Relaxed crystal structures

AlSi (P-1), relaxed in r2SCAN:
{"group": "P-1", "cell": {"a": 4.189, "b": 4.201, "c": 5.657, "alpha": 68.96, "beta": 71.87, "gamma": 60.76}, "sites": [["Al", "2i", 0.2434, 0.1184, 0.3088], ["Si", "2i", 0.0711, 0.1896, 0.7928]]}

AlP (Ima2), relaxed in r2SCAN:
{"group": "Ima2", "cell": {"a": 14.021, "b": 10.42, "c": 6.342}, "sites": [["Al", "4b", 0.25, 0.854, 0], ["P", "4b", 0.25, 0.8631, 0.3732], ["Al", "8c", 0.1042, 0.9529, 0.4959], ["P", "8c", 0.1137, 0.9563, 0.8698], ["Al", "8c", 0.0303, 0.1395, -0.004], ["P", "8c", 0.0391, 0.1501, 0.3691]]}

AlS (Pnnm), relaxed in r2SCAN:
{"group": "Pnnm", "cell": {"a": 5.531, "b": 9.239, "c": 3.629}, "sites": [["Al", "4g", 0.0868, 0.1301, 0], ["S", "4g", 0.8318, 0.3292, 0]]}

AlS (Pnma), relaxed in r2SCAN:
{"group": "Pnma", "cell": {"a": 10.296, "b": 3.607, "c": 9.702}, "sites": [["Al", "4c", 0.9188, 0.25, 0.1957], ["Al", "4c", 0.2049, 0.75, 0.0352], ["S", "4c", 0.836, 0.25, 0.418], ["S", "4c", 0.0587, 0.75, 0.2178]]}

AlS (Pnnm), relaxed in r2SCAN:
{"group": "Pnnm", "cell": {"a": 17.059, "b": 9.298, "c": 3.597}, "sites": [["Al", "4g", 0.0284, 0.1283, 0], ["Al", "4g", 0.3586, 0.247, 0], ["Al", "4g", 0.6987, 0.4953, 0], ["S", "4g", 0.9379, 0.3135, 0], ["S", "4g", 0.2787, 1.045, 0], ["S", "4g", 0.6073, 0.3105, 0]]}

AlS (P-3m1), relaxed in r2SCAN:
{"group": "P-3m1", "cell": {"a": 3.584, "c": 8.248}, "sites": [["Al", "2c", 0, 0, 0.1568], ["S", "2d", "1/3", "2/3", 0.2829]]}
